Relaxed surfaces of BaIn2SbBi (P-3m1)

Miller indices refer to the conventional cell with roughly a = 4.7 Å, c = 19.2 Å. A slab's termination, or an adsorbate's site, needn't be the most stable one. Unless it was free, the lattice is the bulk crystal's, which may come from another functional.

A (10-10) slab (6 Ba, 6 Bi, 12 In and 6 Sb atoms), relaxed in r2SCAN+rVV10:
30
Lattice="4.6639 0 0 0 19.2927 0 0 0 29.2636" pbc="T T F"
Bi 0 11.502 8.903
In 2.332 15.911 9.142
Sb 0 17.474 9.146
In 2.332 13.15 9.16
Ba 2.332 0.381 10.686
Ba 2.332 9.344 10.654
In 0 13.059 11.729
In 0 15.951 11.827
Bi 0 7.252 11.944
Sb 0 2.349 12.047
Bi 2.332 11.909 13.122
Sb 2.332 17.067 13.125
In 2.332 3.37 13.404
In 2.332 6.174 13.358
Ba 0 0 14.632
Ba 0 9.646 14.632
In 2.332 13.118 15.906
In 2.332 15.923 15.86
Sb 2.332 2.226 16.139
Bi 2.332 7.384 16.142
Sb 0 16.944 17.217
Bi 0 12.041 17.32
In 0 3.342 17.437
In 0 6.234 17.535
Ba 2.332 9.948 18.61
Ba 2.332 18.912 18.577
Sb 0 1.819 20.118
In 2.332 3.382 20.122
In 2.332 6.143 20.103
Bi 0 7.791 20.361

A (0001) slab (4 Ba, 4 Bi, 8 In and 4 Sb atoms), relaxed in r2SCAN+rVV10 with the first 8 atoms held:
20
Lattice="4.6639 0 0 0 8.0782 0 0 0 32.3001" pbc="T T F"
Sb 0 2.693 13.492
Sb 2.332 6.732 13.492
In 2.332 1.346 14.626
In 0 5.385 14.626
In 2.332 1.346 17.419
In 0 5.385 17.419
Bi 0 2.693 18.636
Bi 2.332 6.732 18.636
In 0 2.48 7.233
In 2.332 6.801 8.524
Sb 0 5.238 8.854
Sb 2.332 1.423 9.01
Ba 0 0.049 11.277
Ba 2.332 4.003 11.257
Ba 2.332 4.076 20.934
Ba 0 8.058 20.877
Bi 0 5.523 23.228
Bi 2.332 1.085 23.432
In 0 2.745 23.688
In 2.332 6.416 25.146

A (01-11) slab (12 Ba, 12 Bi, 24 In and 12 Sb atoms), relaxed in r2SCAN+rVV10 with the first 24 atoms held:
60
Lattice="9.3279 0 0 -2.332 19.711 0 0 0 29.4136" pbc="T T F"
In 0 13.962 12.426
In 4.664 13.962 12.426
Sb 2.332 18.081 12.939
Sb 6.996 18.081 12.939
Bi 0 8.32 13.607
Bi 4.664 8.32 13.607
Ba 2.332 0.828 13.8
Ba 6.996 0.828 13.8
Bi 2.332 13.047 13.993
Bi 6.996 13.047 13.993
Sb 0 3.285 14.661
Sb 4.664 3.285 14.661
In 2.332 7.405 15.174
In 6.996 7.405 15.174
In 2.332 4.671 15.746
In 6.996 4.671 15.746
Ba 0 11.097 15.776
Ba 4.664 11.097 15.776
In 2.332 17.523 15.807
In 6.996 17.523 15.807
In 2.332 14.789 16.379
In 6.996 14.789 16.379
Sb 0 18.909 16.892
Sb 4.664 18.909 16.892
In 2.333 15.984 8.9
In 6.996 16.007 8.93
Sb 0.003 17.56 8.866
Sb 4.662 17.562 8.868
Bi -0.001 11.822 9.786
Bi 4.662 11.816 9.782
Ba 0.004 0.198 9.886
Ba 4.661 0.196 9.888
In 2.333 13.5 10.033
In 6.991 13.486 9.961
Sb 2.332 2.437 10.639
Sb 6.996 2.518 10.565
In -0.047 3.635 11.759
In 4.712 3.635 11.759
In 0.884 6.235 11.816
In 3.778 6.234 11.818
Ba 2.331 10.157 11.821
Ba 6.996 10.207 11.842
In 0.002 16.773 11.787
In 4.662 16.774 11.789
Bi 6.996 9.218 17.46
Bi 2.332 9.165 17.645
Ba 0.006 1.499 17.733
Ba 4.658 1.499 17.732
Bi 0.067 13.917 17.964
Bi 4.596 13.918 17.965
Sb 6.996 4.014 18.593
Sb 2.332 4.065 18.591
In -0.023 5.706 18.902
In 4.686 5.705 18.901
In -0.13 8.502 19.259
In 4.793 8.501 19.257
Ba 6.996 12.25 19.597
Ba 2.332 11.87 19.811
Bi -0.801 9.818 21.75
Bi 5.475 9.814 21.747

A (10-11) slab (12 Ba, 12 Bi, 24 In and 12 Sb atoms), relaxed in r2SCAN+rVV10 with the first 26 atoms held:
60
Lattice="9.3279 0 0 2.332 19.711 0 0 0 27.7729" pbc="T T F"
In 2.332 4.646 11.853
In 6.996 4.646 11.853
Ba 2.332 18.056 11.91
Ba 6.996 18.056 11.91
In 4.664 11.755 11.966
In 9.328 11.755 11.966
In 4.664 14.488 12.538
In 9.328 14.488 12.538
Bi 2.332 10.288 13.035
Bi 6.996 10.288 13.035
Sb 2.332 0.25 13.684
Sb 6.996 0.25 13.684
Ba 4.664 7.786 13.886
Ba 9.328 7.786 13.886
Sb 2.332 15.323 14.089
Sb 6.996 15.323 14.089
Bi 2.332 5.285 14.738
Bi 6.996 5.285 14.738
In 4.664 1.085 15.235
In 9.328 1.085 15.235
In 4.664 3.818 15.807
In 9.328 3.818 15.807
In 2.332 10.927 15.92
In 6.996 10.927 15.92
Ba 4.664 17.228 15.863
Ba 9.328 17.228 15.863
Ba 4.689 19.156 8.216
In 1.417 3.747 8.783
Bi 9.042 11.208 8.999
Bi 5.042 11.288 9.002
In 2.365 12.229 9.064
In 7.126 13.723 9.477
Sb 4.698 1.071 9.721
In 2.294 14.935 9.655
Sb 9.308 1.135 9.755
Ba 2.358 8.582 9.912
Ba 6.977 8.425 9.96
Sb 9.098 16.028 10.029
Sb 4.823 16.069 9.999
Bi 9.336 6.032 10.637
Bi 4.636 6.071 10.675
In 2.409 1.826 11.283
In 6.962 1.893 11.254
In 2.427 13.743 16.498
In 6.952 13.681 16.508
Bi 4.686 9.502 17.098
Bi 9.289 9.54 17.131
Ba 2.355 7.162 17.821
Sb 2.487 19.209 17.772
Sb 6.762 19.264 17.751
Ba 6.971 6.982 17.857
Sb 9.311 14.429 18.005
In 6.958 0.639 18.117
Sb 4.704 14.507 18.063
In 2.455 1.852 18.292
In 7.049 3.347 18.704
Bi 9.728 4.286 18.773
Bi 4.388 4.356 18.773
In 10.717 11.816 18.99
Ba 2.351 16.124 19.557
